Relaxed point defects in Sr5Hf2N6 (C2/m)

Each is one defect in a periodic cell, named by the atoms that it adds and removes. Nearby atoms may have rearranged, and its site needn't be the most stable one. Unless it was free, the lattice is the bulk crystal's, which may come from another functional.

One N vacancy (Hf10N29Sr25, net moment 1 μB), relaxed in r2SCAN:
64
Lattice="-6.9197 0 -8.0289 0 11.6079 0 9.711 -17.4118 -4.3776" pbc="T T T"
N 1.316 -13.269 -11.127
N 1.316 -9.947 -11.127
N 1.944 -5.804 -10.523
Sr -0.502 -8.143 -9.856
Sr -0.502 -3.465 -9.856
N 4.809 -11.608 -9.573
Hf -0.957 0 -9.115
Sr 2.498 -9.849 -8.779
Sr 2.498 -1.759 -8.779
Sr 5.962 -15.144 -8.451
Sr 5.962 -8.072 -8.451
N -1.927 -1.668 -8.455
N -1.927 1.668 -8.455
Hf 2.188 -5.804 -8.362
N -3.308 5.804 -8.011
N 1.131 -7.488 -7.77
N 1.131 -4.12 -7.77
N 0.729 0 -7.673
Sr -3.642 -3.27 -7.573
Sr -3.642 3.27 -7.573
Hf 5.514 -11.608 -7.548
Sr -6.199 5.804 -7.305
N 4.552 -13.29 -6.935
N 4.552 -9.926 -6.935
Hf -5.87 0 -6.912
N 3.517 -5.804 -6.616
Sr -2.824 0 -6.607
Sr -0.456 -2.509 -6.495
Sr -0.456 2.509 -6.495
N 7.948 -15.704 -6.36
N 7.948 -7.512 -6.36
N -4.896 1.631 -6.236
N -4.896 9.977 -6.236
N 7.22 -11.608 -6.103
Sr 0.136 -5.804 -6.069
Sr 2.911 -8.209 -5.901
Sr 2.911 -3.399 -5.901
Hf -2.997 5.804 -5.944
Hf 0.786 0 -5.481
N -2.029 4.106 -5.302
N -2.029 7.502 -5.302
Sr 6.248 -9.086 -5.24
Sr 6.248 -2.522 -5.24
Sr 3.805 0 -5
N -1.136 0 -4.771
N 1.686 -1.612 -4.688
N 1.686 1.612 -4.688
Hf 4.109 -5.804 -4.463
Sr 9.562 -14.931 -4.368
Sr 9.562 -8.285 -4.368
Sr 7.2 -5.804 -4.418
Hf 7.366 -11.608 -3.912
N 5.152 -7.391 -3.938
N 5.152 -4.217 -3.938
N 5.49 0 -3.194
Sr -0.732 3.978 -2.973
Sr -0.732 7.63 -2.973
Hf -0.802 0 -2.641
Sr 2.489 -1.901 -2.371
Sr 2.489 1.901 -2.371
Hf 2.44 5.804 -1.715
N 1.41 4.07 -1.298
N 1.41 7.538 -1.298
N 0.835 0 -1.111
